Relaxed structures from a DFT study of H on O's site in a stack of monoclinic HfO2(001) between TaN(001) electrodes

They can include metastable forms and reference structures, such as a clean host or a free molecule. Learned potentials proposed many of the starting structures, and made any amorphous part.

A periodic cell (HHf60N65O119Ta65), relaxed in r2SCAN:
310
Lattice="11.465 0 0 0.1213 11.555 0 -0.4724 -0.1275 27.6599" pbc="T T T"
Ta 7.596 6.778 0.048
Ta 11.289 0.088 0.06
Ta 8.774 2.306 0.059
Ta 1.691 3.28 0.087
N 3.799 3.514 0.087
Ta 5.947 3.765 0.135
Ta 10.195 4.686 0.14
N 0.924 5.247 0.13
Ta 0.989 7.449 0.119
Ta 9.653 9.308 0.106
N 9.228 11.524 0.092
N 8.059 4.401 0.189
N 3.075 7.925 0.187
Ta 3.162 5.721 0.261
Ta 6.158 1.671 1.992
Ta 10.661 2.667 2.048
Ta 5.764 6.403 2.033
Ta 0.231 9.713 2.014
Ta 4.605 10.724 2.006
N 11.367 0.478 2.105
Ta 9.865 7.317 2.051
N 2.442 9.989 2.14
N 6.901 11.092 2.131
Ta 9.194 0.058 2.246
Ta 2.138 0.687 2.178
N 8.36 2.025 2.205
N 1.423 2.999 2.157
N 10.3 4.957 2.214
N 7.899 6.558 2.181
N 0.546 7.516 2.226
Ta 2.763 7.722 2.245
N 5.086 8.523 2.169
Ta 7.354 8.807 2.178
N 4.079 1.443 2.347
Ta 3.56 3.718 2.292
N 5.942 3.981 2.265
Ta 1.117 5.275 2.285
N 3.845 5.831 2.276
N 9.447 9.486 2.297
Ta 8.16 4.176 2.365
N 7.447 9.22 4.249
N 0.443 9.661 4.231
N 4.66 10.551 4.198
Ta 11.109 0.37 4.265
N 1.877 1.008 4.35
N 6.302 1.762 4.311
N 10.842 2.559 4.333
Ta 1.631 3.261 4.337
Ta 10.066 4.521 4.281
N 8.01 4.974 4.334
N 0.583 5.149 4.308
Ta 7.699 6.988 4.304
Ta 0.823 7.31 4.322
N 9.937 7.288 4.286
Ta 2.555 10.362 4.299
Ta 8.532 2.182 4.429
N 3.888 3.544 4.424
Ta 6.16 3.881 4.399
Ta 3.332 5.794 4.385
N 5.571 6.224 4.368
N 2.982 8.042 4.407
Ta 5.304 8.4 4.361
Ta 9.727 9.569 4.38
N 8.829 0.036 4.482
Ta 6.708 11.173 4.474
Ta 4.151 1.206 4.562
Ta 8.171 4.239 6.315
Ta 7.23 8.773 6.349
N 10.319 4.757 6.408
Ta 0.98 5.309 6.379
N 0.541 7.677 6.39
Ta 0.155 9.964 6.403
N 2.458 10.084 6.433
N -0.031 0.578 6.466
Ta 2.251 0.767 6.524
N 1.378 3.093 6.541
Ta 3.364 3.845 6.531
N 3.751 5.927 6.546
N 7.913 6.599 6.456
Ta 9.95 6.963 6.487
N 4.974 8.421 6.496
N 9.464 9.265 6.494
Ta 4.723 10.607 6.485
N 7.037 10.994 6.547
Ta 6.186 1.566 6.622
N 8.388 2.136 6.629
Ta 10.744 2.582 6.629
N 5.998 3.985 6.576
Ta 2.686 7.827 6.57
Ta 9.039 -0.001 6.684
N 4.07 1.887 6.68
Ta 5.773 6.294 6.66
N 8.177 4.408 8.524
Ta 10.299 5.042 8.544
Ta 2.845 5.873 8.532
Ta 0.532 7.587 8.542
Ta 10.928 0.358 8.578
N 1.988 0.717 8.623
N 3.638 3.866 8.628
N 0.837 5.44 8.574
N 9.836 7.162 8.635
Ta 5.389 8.289 8.592
N 7.372 8.805 8.564
Ta 9.476 9.37 8.617
N 0.051 9.761 8.639
Ta 2.05 10.159 8.554
N 4.846 10.34 8.575
Ta 6.988 11.066 8.646
Ta 4.294 0.814 8.659
Ta 6.098 4.198 8.681
Ta 7.675 6.571 8.683
Ta 8.491 1.951 8.77
N 2.755 8.114 8.822
N 6.281 1.713 8.869
N 10.657 2.662 8.854
N 5.449 6.156 8.96
N 9.078 11.473 9.089
Ta 2.137 2.719 9.324
H 1.414 4.031 10.339
O 10.198 5.074 10.59
O 0.372 7.503 10.636
O 5.185 8.214 10.64
O 1.798 10.165 10.603
O 4.233 0.004 10.721
O 6.342 4.173 10.739
O 3.081 6.174 10.698
O 9.431 8.918 10.654
O 6.905 10.666 10.663
O 7.716 6.637 10.849
Hf 2.271 8.134 10.9
O 1.045 1.827 11.013
Hf 10.751 3.181 11.033
Hf 5.76 6.186 11.165
Hf 9.972 6.991 11.511
Hf 3.443 1.591 11.587
Hf 7.244 2.578 11.727
Hf 5.156 9.974 11.671
Hf 0.64 11.485 11.733
Hf 8.507 10.226 11.804
Hf 2.525 4.646 11.897
O 10.081 11.428 12.075
O 5.282 2.156 12.197
O 0.57 4.333 12.348
O 3.384 9.021 12.333
O 9.262 2.853 12.595
O 4.521 5.046 12.675
O 2.274 0.405 12.844
O 6.849 9.701 12.947
O 7.617 0.687 12.964
O 9.785 5.579 13.133
O 5.718 7.228 13.066
O 0.836 9.832 13.09
O 3.001 2.974 13.175
O 9.109 8.422 13.153
O 0.005 1.28 13.529
O 6.956 3.694 13.454
O 2.258 6.031 13.476
O 4.695 10.82 13.527
Hf 9.497 1 13.913
Hf 4.953 3.302 13.981
Hf 0.225 5.593 13.964
Hf 2.721 10.157 13.985
Hf 7.274 7.937 14.115
Hf 8.692 4.321 14.324
Hf 4.092 6.552 14.299
Hf 10.97 8.833 14.264
Hf 6.442 11.296 14.446
Hf 1.673 1.927 14.456
O 9.899 10.648 14.632
O 7.767 6.109 14.792
O 3.275 8.374 14.825
O 5.473 1.555 14.878
O 0.846 3.762 14.883
O 9.54 2.597 15.32
O 5.003 4.92 15.327
O 0.405 7.226 15.325
O 2.638 0.263 15.424
O 7.284 9.545 15.422
O 1.234 9.739 15.626
O 7.997 0.549 15.651
O 3.458 2.836 15.721
O 10.323 5.125 15.66
O 5.788 7.466 15.695
O 9.813 8.514 16.084
O 7.557 3.946 16.174
O 3.008 6.217 16.151
O 5.348 10.907 16.229
O 0.666 1.621 16.268
Hf 2.103 8.042 16.547
Hf -0.235 3.444 16.617
Hf 6.644 5.741 16.602
Hf 9.004 10.38 16.554
Hf 4.316 1.162 16.655
Hf 8.039 2.169 17.018
Hf 3.477 4.469 17.036
Hf 10.362 6.768 16.976
Hf 5.831 9.093 17.04
Hf 1.304 11.349 17.013
O 10.737 11.111 17.316
O 8.368 6.415 17.422
O 3.826 8.742 17.43
O 6.06 1.791 17.511
O 1.498 4.089 17.489
O 0.788 7.028 17.924
O 3.043 0.114 18.021
O 9.927 2.402 18.005
O 5.374 4.731 18.004
O 7.719 9.361 17.956
O 8.342 0.273 18.245
O 1.542 9.487 18.205
O 10.67 4.857 18.276
O 6.119 7.184 18.332
O 3.799 2.582 18.372
O 3.11 5.516 18.849
O 10.001 7.715 18.825
O 0.788 0.817 18.92
O 7.678 3.21 18.88
O 5.45 10.147 18.864
Hf 10.245 0.522 19.199
Hf 8.009 7.438 19.237
Hf 3.442 9.794 19.188
Hf 5.683 2.864 19.312
Hf 1.094 5.184 19.251
Hf 0.282 8.451 19.563
Hf 7.184 10.848 19.596
Hf 2.495 1.609 19.714
Hf 9.433 3.849 19.663
Hf 4.839 6.145 19.689
O 10.613 10.149 19.816
O 8.505 5.649 20.117
O 3.993 7.989 20.072
O 6.239 1.137 20.218
O 1.597 3.441 20.193
O 1.221 6.832 20.496
O 8.011 9.136 20.491
O 3.425 -0.089 20.604
O 10.307 2.163 20.654
O 5.727 4.479 20.669
O 1.972 9.39 20.733
O 8.741 0.12 20.846
O 11.012 4.759 20.898
O 6.542 7.001 21.013
O 4.214 2.464 21.073
O 1.518 1.328 21.543
O 3.65 5.774 21.499
O 10.699 8.111 21.493
O 6.134 10.562 21.48
O 8.283 3.452 21.617
Hf 9.727 9.863 21.727
Hf 2.757 7.628 21.754
Hf 0.439 3.074 21.916
Hf 7.395 5.252 21.902
Hf 5.125 0.815 22.022
Hf 6.459 8.747 22.148
O 0.053 10.856 22.128
Hf 2.141 10.991 22.113
Hf 8.717 1.582 22.256
Hf 10.806 6.283 22.437
Hf 4.215 4.131 22.485
O 4.524 8.181 22.739
O 8.876 6.012 23.006
O 8.322 8.907 22.972
O 6.84 1.37 23.093
O 2.253 3.422 23.064
O 1.478 6.694 23.174
O 2.28 9.117 23.233
O 4.006 11.176 23.195
O 5.922 5.026 23.299
O 10.44 2.012 23.354
O -0.027 4.502 23.377
O 9.178 11.296 23.416
O 4.536 2.216 23.732
O 1.579 0.443 24.043
Hf -0.388 -0.056 24.067
O 6.161 9.447 24.081
O 10.795 7.093 24.314
O 3.577 5.072 24.363
Hf 4.107 9.379 24.394
Hf 1.576 5.029 24.535
O -0.316 9.632 24.477
Hf 7.966 10.112 24.633
Hf 2.721 1.888 24.705
Hf 1.05 8.272 24.694
Hf 6.113 1.833 25.219
Hf 5.294 5.769 25.332
Hf 9.192 6.698 25.438
Hf 10.168 2.738 25.504
O 1.233 3.143 25.535
O 4.565 7.755 25.549
O 8.201 2.24 25.566
O 7.198 6.407 25.571
O 6.762 11.395 25.61
O 5.689 3.77 25.743
O 9.808 4.737 25.683
O 8.904 8.808 25.709
O 2.411 9.532 25.652
O 10.629 0.672 25.803
O 1.448 6.558 25.871
N 0.013 9.413 27.42
N 4.334 10.411 27.409
N 6.064 1.614 27.472
N 4.995 5.842 27.517
N 1.534 0.683 27.643
Ta 3.775 1.16 27.6
N 10.523 2.52 27.56
N 9.439 6.848 27.553
Ta 4.788 8.1 27.649
N 6.871 8.875 27.644
Ta 6.267 11.041 27.646
Ta 2.239 10.108 27.655

A periodic cell (HHf60N65O119Ta65), relaxed in r2SCAN:
310
Lattice="11.465 0 0 0.1213 11.555 0 -0.4724 -0.1275 27.6599" pbc="T T T"
Ta 7.594 6.776 0.046
Ta 11.282 0.089 0.064
Ta 8.773 2.311 0.058
Ta 1.69 3.291 0.085
N 3.796 3.514 0.087
Ta 5.941 3.765 0.136
Ta 10.191 4.688 0.137
N 0.919 5.254 0.13
Ta 0.985 7.453 0.12
Ta 9.639 9.298 0.109
N 9.222 11.524 0.09
N 8.053 4.404 0.188
N 3.073 7.929 0.187
Ta 3.16 5.727 0.258
Ta 6.156 1.675 1.992
Ta 10.661 2.67 2.048
Ta 5.762 6.406 2.033
Ta 9.867 7.322 2.048
Ta 0.224 9.721 2.018
Ta 4.603 10.725 2
N 11.366 0.485 2.106
N 2.437 9.995 2.136
N 6.897 11.095 2.13
Ta 9.192 0.064 2.239
Ta 2.137 0.691 2.178
N 8.355 2.029 2.202
N 1.421 3.005 2.156
N 10.299 4.961 2.21
N 7.899 6.567 2.179
N 0.544 7.524 2.227
Ta 2.761 7.725 2.244
N 5.079 8.526 2.169
Ta 7.347 8.814 2.184
N 4.077 1.446 2.348
Ta 3.56 3.723 2.291
N 5.938 3.985 2.266
Ta 1.116 5.279 2.283
N 3.843 5.835 2.275
N 9.442 9.49 2.303
Ta 8.156 4.18 2.363
N 0.44 9.671 4.235
N 4.654 10.552 4.191
Ta 11.107 0.374 4.262
N 6.3 1.767 4.318
N 10.842 2.562 4.328
Ta 1.631 3.266 4.337
Ta 10.064 4.523 4.273
N 8.01 4.98 4.331
N 0.581 5.152 4.306
Ta 7.698 6.992 4.303
Ta 0.821 7.312 4.323
N 9.934 7.295 4.288
N 7.441 9.225 4.255
Ta 2.556 10.364 4.296
N 1.879 1.011 4.35
Ta 8.525 2.185 4.425
N 3.887 3.547 4.424
Ta 6.156 3.891 4.4
Ta 3.327 5.794 4.384
N 5.568 6.225 4.37
N 2.976 8.044 4.407
Ta 5.299 8.399 4.359
Ta 9.724 9.577 4.384
N 8.824 0.039 4.47
Ta 6.693 11.175 4.479
Ta 4.152 1.21 4.561
Ta 8.172 4.244 6.312
N 10.319 4.776 6.399
Ta 0.979 5.314 6.379
N 0.541 7.684 6.388
Ta 7.224 8.774 6.351
Ta 0.155 9.958 6.411
N 2.456 10.09 6.431
N -0.025 0.588 6.452
Ta 2.252 0.768 6.52
N 1.369 3.103 6.536
Ta 3.357 3.843 6.532
N 3.744 5.926 6.548
N 7.91 6.606 6.455
Ta 9.949 6.966 6.481
N 4.968 8.421 6.495
N 9.457 9.268 6.494
Ta 4.725 10.604 6.48
N 7.045 11 6.549
Ta 6.192 1.575 6.636
N 8.383 2.14 6.624
Ta 10.732 2.607 6.617
N 5.998 3.989 6.577
Ta 2.687 7.834 6.572
Ta 9.049 0.007 6.67
N 4.072 1.89 6.678
Ta 5.767 6.296 6.663
Ta 10.937 0.363 8.531
N 8.175 4.414 8.523
Ta 10.295 5.046 8.539
Ta 2.836 5.879 8.534
Ta 0.526 7.6 8.54
N 1.978 0.719 8.617
N 3.615 3.866 8.635
N 0.831 5.45 8.575
N 9.833 7.173 8.627
Ta 5.387 8.29 8.593
N 7.367 8.813 8.563
Ta 9.469 9.381 8.612
Ta 2.043 10.16 8.553
N 4.842 10.338 8.575
Ta 6.962 11.082 8.644
Ta 4.29 0.817 8.656
Ta 6.105 4.192 8.682
Ta 7.675 6.577 8.68
N 0.04 9.77 8.651
Ta 8.489 1.961 8.763
N 10.647 2.668 8.838
N 2.754 8.117 8.825
N 6.277 1.743 8.886
N 5.449 6.152 8.964
N 9.067 11.484 9.06
Ta 2.129 2.708 9.329
H 1.385 4.009 10.341
O 10.195 5.09 10.589
O 0.366 7.511 10.637
O 5.183 8.213 10.642
O 1.777 10.176 10.609
O 4.232 -0.006 10.723
O 6.356 4.177 10.746
O 3.058 6.174 10.701
O 9.428 8.931 10.655
O 6.91 10.673 10.666
O 7.721 6.646 10.853
Hf 2.265 8.139 10.896
O 0.95 1.784 10.974
Hf 10.73 3.194 11.019
Hf 5.77 6.186 11.161
Hf 9.97 7.003 11.515
Hf 3.464 1.587 11.589
Hf 7.253 2.58 11.721
Hf 5.16 9.969 11.671
Hf 8.507 10.235 11.809
Hf 0.655 11.474 11.781
Hf 2.518 4.639 11.894
O 10.09 11.45 12.043
O 5.292 2.154 12.194
O 3.379 9.03 12.329
O 0.567 4.322 12.353
O 9.268 2.849 12.602
O 4.519 5.041 12.67
O 2.285 0.411 12.845
O 6.852 9.698 12.948
O 7.623 0.682 12.964
O 9.784 5.576 13.133
O 5.715 7.227 13.068
O 0.845 9.83 13.11
O 3.006 2.968 13.176
O 9.11 8.417 13.155
O 6.961 3.688 13.456
O 2.258 6.019 13.483
O 4.7 10.815 13.531
O 0.017 1.245 13.568
Hf 9.499 1.002 13.919
Hf 4.958 3.302 13.98
Hf 0.224 5.589 13.964
Hf 2.734 10.151 13.997
Hf 7.273 7.935 14.115
Hf 8.694 4.32 14.327
Hf 4.093 6.544 14.298
Hf 10.97 8.822 14.269
Hf 6.447 11.294 14.448
Hf 1.684 1.93 14.472
O 9.886 10.638 14.613
O 7.768 6.107 14.793
O 3.279 8.368 14.825
O 5.473 1.552 14.876
O 0.848 3.759 14.887
O 9.545 2.593 15.324
O 5.008 4.916 15.326
O 0.408 7.22 15.333
O 2.645 0.259 15.428
O 7.286 9.542 15.423
O 1.243 9.735 15.635
O 8.002 0.548 15.651
O 3.462 2.834 15.723
O 10.325 5.122 15.662
O 5.791 7.464 15.697
O 9.818 8.512 16.086
O 7.563 3.945 16.176
O 3.016 6.215 16.154
O 5.355 10.906 16.232
O 0.684 1.627 16.288
Hf -0.231 3.444 16.624
Hf 6.648 5.741 16.605
Hf 2.106 8.038 16.553
Hf 9.006 10.377 16.554
Hf 4.321 1.16 16.658
Hf 8.043 2.168 17.022
Hf 3.48 4.468 17.04
Hf 10.368 6.764 16.98
Hf 5.834 9.091 17.042
Hf 1.309 11.346 17.019
O 10.739 11.113 17.309
O 8.372 6.414 17.423
O 3.83 8.743 17.43
O 6.064 1.791 17.51
O 1.502 4.094 17.491
O 0.793 7.027 17.928
O 3.049 0.112 18.025
O 9.932 2.401 18.008
O 5.378 4.73 18.005
O 7.725 9.361 17.956
O 8.345 0.271 18.245
O 1.547 9.484 18.21
O 10.674 4.856 18.279
O 6.123 7.184 18.333
O 3.802 2.581 18.373
O 10.005 7.712 18.827
O 0.792 0.808 18.927
O 7.682 3.208 18.882
O 3.115 5.514 18.852
O 5.455 10.143 18.866
Hf 10.249 0.521 19.201
Hf 8.014 7.436 19.24
Hf 3.446 9.792 19.192
Hf 5.686 2.863 19.314
Hf 1.098 5.184 19.256
Hf 0.286 8.45 19.567
Hf 7.188 10.847 19.598
Hf 2.499 1.607 19.717
Hf 9.436 3.849 19.667
Hf 4.843 6.144 19.692
O 10.615 10.147 19.815
O 8.509 5.648 20.119
O 3.996 7.988 20.073
O 6.241 1.135 20.217
O 1.599 3.438 20.193
O 1.226 6.831 20.498
O 8.015 9.135 20.492
O 3.43 -0.091 20.606
O 10.31 2.162 20.655
O 5.731 4.478 20.67
O 1.976 9.389 20.736
O 8.744 0.12 20.846
O 11.017 4.758 20.9
O 6.545 7 21.014
O 4.217 2.464 21.072
O 1.523 1.328 21.546
O 3.654 5.773 21.5
O 10.703 8.11 21.494
O 6.139 10.562 21.482
O 8.288 3.452 21.618
Hf 9.731 9.863 21.729
Hf 2.761 7.626 21.758
Hf 0.443 3.073 21.92
Hf 7.396 5.25 21.904
Hf 5.127 0.814 22.023
O 0.055 10.856 22.129
Hf 2.144 10.99 22.116
Hf 6.462 8.747 22.151
Hf 8.721 1.581 22.258
Hf 10.808 6.283 22.441
Hf 4.216 4.129 22.488
O 4.527 8.182 22.74
O 8.877 6.012 23.007
O 8.325 8.909 22.973
O 6.843 1.372 23.091
O 2.254 3.423 23.063
O 1.48 6.692 23.176
O 2.283 9.116 23.235
O 4.009 11.176 23.196
O 5.923 5.024 23.3
O 10.444 2.011 23.354
O -0.027 4.501 23.38
O 9.18 11.296 23.416
O 4.537 2.216 23.732
O 1.582 0.442 24.045
Hf -0.385 -0.058 24.071
O 6.165 9.445 24.083
O 10.797 7.091 24.316
O 3.578 5.071 24.362
Hf 4.109 9.379 24.398
Hf 1.578 5.028 24.538
O -0.316 9.629 24.477
Hf 7.967 10.115 24.635
Hf 2.725 1.885 24.71
Hf 1.052 8.271 24.695
Hf 6.114 1.835 25.22
Hf 5.293 5.77 25.334
Hf 9.191 6.7 25.438
Hf 10.169 2.739 25.503
O 1.234 3.14 25.533
O 4.563 7.755 25.55
O 8.201 2.242 25.563
O 7.197 6.406 25.571
O 6.761 11.398 25.608
O 5.686 3.771 25.744
O 9.807 4.737 25.681
O 8.902 8.807 25.709
O 2.411 9.533 25.652
O 10.622 0.671 25.803
O 1.452 6.557 25.874
N 0.008 9.419 27.428
N 4.337 10.411 27.401
N 6.061 1.617 27.472
N 4.992 5.845 27.517
N 1.53 0.676 27.643
Ta 3.771 1.159 27.602
N 10.524 2.523 27.559
N 9.437 6.848 27.55
N 6.871 8.872 27.645
Ta 6.267 11.046 27.645
Ta 4.788 8.104 27.65
Ta 2.245 10.111 27.652

A periodic cell (Hf60N65O120Ta65), relaxed in r2SCAN:
310
Lattice="11.465 0 0 0.1213 11.555 0 -0.4724 -0.1275 27.6599" pbc="T T T"
Ta 8.774 2.31 0.045
Ta 2.697 10.205 0.009
Ta 11.29 0.077 0.069
Ta 1.679 3.283 0.081
N 3.789 3.51 0.085
Ta 5.937 3.763 0.127
Ta 10.197 4.676 0.134
N 0.918 5.251 0.127
Ta 7.588 6.755 0.055
Ta 0.979 7.439 0.136
Ta 9.634 9.28 0.117
N 9.219 11.499 0.076
N 8.053 4.396 0.18
N 3.071 7.919 0.209
Ta 3.149 5.72 0.263
Ta 6.158 1.652 1.988
Ta 10.659 2.653 2.046
Ta 5.765 6.387 2.04
Ta 0.229 9.715 2.03
Ta 4.589 10.704 2.01
N 11.367 0.471 2.111
N 1.427 2.989 2.15
Ta 9.876 7.3 2.053
N 6.891 11.07 2.13
Ta 9.195 0.04 2.222
Ta 2.134 0.668 2.159
N 8.363 2.013 2.182
N 5.941 3.959 2.249
N 10.308 4.948 2.212
N 7.907 6.543 2.187
N 5.093 8.504 2.169
Ta 7.367 8.79 2.183
N 2.431 9.974 2.17
N 4.073 1.432 2.33
Ta 3.556 3.708 2.287
Ta 1.109 5.268 2.289
N 3.844 5.818 2.267
N 0.542 7.514 2.26
Ta 2.749 7.707 2.266
N 9.459 9.47 2.317
Ta 8.163 4.171 2.355
N 4.637 10.495 4.198
Ta 11.104 0.354 4.265
N 1.894 0.989 4.342
N 6.303 1.746 4.303
N 10.844 2.542 4.303
Ta 1.636 3.248 4.327
Ta 10.071 4.512 4.279
N 8.014 4.957 4.328
N 0.592 5.134 4.333
Ta 7.724 6.968 4.315
N 9.948 7.251 4.34
N 7.437 9.2 4.254
N 0.43 9.666 4.266
Ta 2.547 10.338 4.341
N 8.807 0.013 4.425
Ta 8.517 2.17 4.403
N 3.885 3.523 4.401
Ta 6.161 3.877 4.378
Ta 3.32 5.774 4.383
N 5.568 6.191 4.359
Ta 0.788 7.29 4.364
N 2.968 8.016 4.426
Ta 5.309 8.365 4.361
Ta 9.713 9.545 4.406
Ta 6.672 11.15 4.449
Ta 4.164 1.17 4.538
Ta 8.168 4.214 6.304
N -0.027 0.543 6.424
N 10.319 4.703 6.418
Ta 0.979 5.276 6.417
Ta 7.218 8.751 6.351
Ta 0.136 9.937 6.449
Ta 2.233 0.724 6.531
N 1.375 3.073 6.509
Ta 3.381 3.82 6.489
N 5.986 3.968 6.545
N 7.936 6.588 6.455
N 0.564 7.712 6.456
N 4.964 8.405 6.488
N 9.457 9.23 6.519
N 2.438 10.046 6.461
Ta 4.701 10.578 6.47
N 7.047 10.974 6.521
Ta 9.072 -0.012 6.634
Ta 6.193 1.553 6.609
N 4.059 1.854 6.624
N 8.398 2.098 6.589
Ta 10.724 2.531 6.569
N 3.743 5.912 6.557
Ta 5.761 6.274 6.63
Ta 10.004 6.917 6.58
Ta 2.69 7.78 6.567
N 8.16 4.348 8.49
Ta 10.347 4.921 8.548
N 7.358 8.79 8.547
Ta 10.965 0.417 8.571
N 1.911 0.723 8.632
N 3.766 3.86 8.579
Ta 2.869 5.838 8.563
Ta 7.644 6.5 8.619
Ta 0.495 7.445 8.606
Ta 5.387 8.293 8.58
Ta 9.469 9.412 8.616
Ta 2.012 10.183 8.552
N 4.786 10.319 8.577
Ta 6.889 11.073 8.615
Ta 4.266 0.837 8.662
Ta 8.401 1.951 8.715
Ta 6.03 4.173 8.651
N 0.884 5.276 8.685
N 0.031 9.689 8.671
N 10.623 2.626 8.764
N 9.8 7.021 8.825
N 2.682 8.101 8.823
N 6.234 1.748 8.862
N 5.431 6.168 8.925
N 8.993 11.461 8.942
Ta 2.259 2.771 9.311
O 10.712 0.771 10.627
O 10.113 4.821 10.57
O 5.255 8.223 10.625
O 9.355 8.902 10.634
O 1.756 10.158 10.62
O 4.212 -0.001 10.712
O 6.325 4.192 10.725
O 3.203 6.22 10.711
O 6.907 10.728 10.651
O 7.693 6.576 10.849
O 0.347 7.407 10.848
Hf 2.244 8.136 10.932
Hf 10.86 2.884 11.01
O 1.371 1.854 11.069
Hf 9.769 6.76 11.09
Hf 5.672 6.182 11.153
Hf 3.458 1.604 11.571
Hf 5.189 9.991 11.63
Hf 7.255 2.639 11.69
Hf 2.55 4.589 11.761
Hf 8.524 10.219 11.81
Hf 0.684 11.446 11.838
O 5.347 2.143 12.221
O 0.629 4.302 12.247
O 3.439 9.022 12.307
O 9.276 2.877 12.606
O 10.23 10.903 12.611
O 4.515 5.054 12.657
O 2.294 0.402 12.928
O 6.887 9.679 12.918
O 7.739 0.643 12.982
O 9.972 5.751 13.054
O 5.735 7.219 13.066
O 0.983 9.677 13.106
O 3.037 3.005 13.174
O 9.178 8.488 13.272
O 0.012 1.411 13.408
O 6.994 3.762 13.439
O 2.232 6.153 13.352
O 4.754 10.828 13.511
Hf 0.358 5.504 13.934
Hf 9.538 1.048 13.955
Hf 4.991 3.318 13.96
Hf 2.805 10.151 14.003
Hf 7.293 7.968 14.122
Hf 4.08 6.557 14.242
Hf 8.761 4.383 14.255
Hf 10.865 9.18 14.295
Hf 1.725 1.927 14.433
Hf 6.476 11.324 14.446
O 7.841 6.145 14.753
O 3.344 8.386 14.834
O 5.507 1.579 14.884
O 0.882 3.791 14.858
O 10.191 10.918 15.03
O 0.286 7.344 15.065
O 9.571 2.651 15.31
O 5.01 4.96 15.302
O 2.676 0.3 15.445
O 7.342 9.603 15.425
O 10.372 5.142 15.626
O 1.284 9.795 15.648
O 8.002 0.595 15.68
O 3.472 2.853 15.709
O 5.847 7.499 15.691
O 7.6 3.988 16.121
O 2.933 6.203 16.055
O 9.845 8.65 16.139
O 0.647 1.633 16.214
O 5.362 10.924 16.219
Hf 2.113 8.076 16.51
Hf -0.24 3.466 16.624
Hf 6.666 5.763 16.58
Hf 4.328 1.185 16.654
Hf 9.005 10.484 16.688
Hf 10.351 6.841 16.877
Hf 8.043 2.233 17.018
Hf 3.486 4.5 17.005
Hf 5.843 9.12 17.043
Hf 1.307 11.397 17.04
O 8.381 6.46 17.39
O 3.829 8.742 17.422
O 6.079 1.824 17.508
O 1.511 4.087 17.471
O 10.772 11.121 17.476
O 0.767 7.054 17.796
O 3.049 0.143 18.029
O 9.936 2.427 18.004
O 5.385 4.763 17.966
O 7.71 9.393 17.993
O 1.558 9.502 18.206
O 8.351 0.316 18.297
O 10.68 4.874 18.258
O 6.138 7.208 18.328
O 3.816 2.614 18.364
O 3.117 5.567 18.791
O 10.012 7.732 18.79
O 0.808 0.883 18.939
O 7.686 3.267 18.862
O 5.449 10.178 18.86
Hf 1.1 5.209 19.218
Hf 8.028 7.464 19.235
Hf 3.443 9.815 19.191
Hf 10.269 0.548 19.268
Hf 5.694 2.89 19.308
Hf 0.273 8.481 19.532
Hf 7.179 10.867 19.632
Hf 2.519 1.651 19.727
Hf 9.448 3.887 19.663
Hf 4.84 6.178 19.67
O 10.61 10.159 19.863
O 8.519 5.681 20.12
O 4.008 8.021 20.071
O 6.241 1.166 20.224
O 1.614 3.489 20.189
O 1.262 6.883 20.402
O 8.022 9.151 20.51
O 3.435 -0.061 20.608
O 5.727 4.513 20.639
O 10.316 2.212 20.67
O 1.977 9.424 20.732
O 8.747 0.14 20.883
O 11.029 4.804 20.885
O 6.539 7.02 21.01
O 4.218 2.495 21.071
O 3.64 5.793 21.471
O 10.712 8.108 21.488
O 6.135 10.58 21.491
O 1.537 1.368 21.55
O 8.272 3.469 21.608
Hf 2.747 7.65 21.741
Hf 9.744 9.866 21.765
Hf 0.447 3.109 21.912
Hf 7.373 5.264 21.894
Hf 5.114 0.838 22.03
O 0.056 10.911 22.117
Hf 2.143 11.018 22.116
Hf 6.456 8.758 22.158
Hf 8.709 1.605 22.282
Hf 4.19 4.159 22.486
Hf 10.76 6.291 22.453
O 4.514 8.193 22.737
O 8.841 6.023 23.018
O 8.319 8.914 22.987
O 6.829 1.391 23.097
O 2.242 3.459 23.06
O 1.457 6.71 23.147
O 2.272 9.134 23.228
O 4.009 11.182 23.195
O 5.903 5.035 23.288
O 10.443 2.021 23.362
O -0.048 4.516 23.372
O 9.168 11.314 23.439
O 4.516 2.225 23.73
Hf -0.387 -0.034 24.069
O 1.584 0.454 24.051
O 6.157 9.444 24.089
O 10.782 7.088 24.325
O 3.56 5.101 24.359
Hf 4.096 9.385 24.399
O 11.117 9.629 24.398
Hf 1.557 5.05 24.533
Hf 2.716 1.9 24.726
Hf 1.032 8.287 24.678
Hf 7.964 10.116 24.65
Hf 6.104 1.835 25.219
Hf 5.28 5.778 25.341
Hf 10.165 2.737 25.513
O 1.22 3.157 25.526
Hf 9.178 6.695 25.454
O 8.194 2.237 25.552
O 7.187 6.401 25.574
O 4.556 7.764 25.554
O 6.742 11.397 25.604
O 5.674 3.774 25.734
O 9.809 4.736 25.678
O 8.903 8.803 25.718
O 2.388 9.529 25.65
O 10.626 0.661 25.81
O 1.434 6.581 25.865
N -0.007 9.393 27.425
N 4.321 10.396 27.42
N 6.062 1.619 27.47
N 4.982 5.837 27.516
N 1.528 0.678 27.639
Ta 3.772 1.152 27.604
N 10.528 2.505 27.565
N 9.431 6.837 27.563
Ta 6.255 11.048 27.646
Ta 4.796 8.091 27.654
N 6.866 8.859 27.652
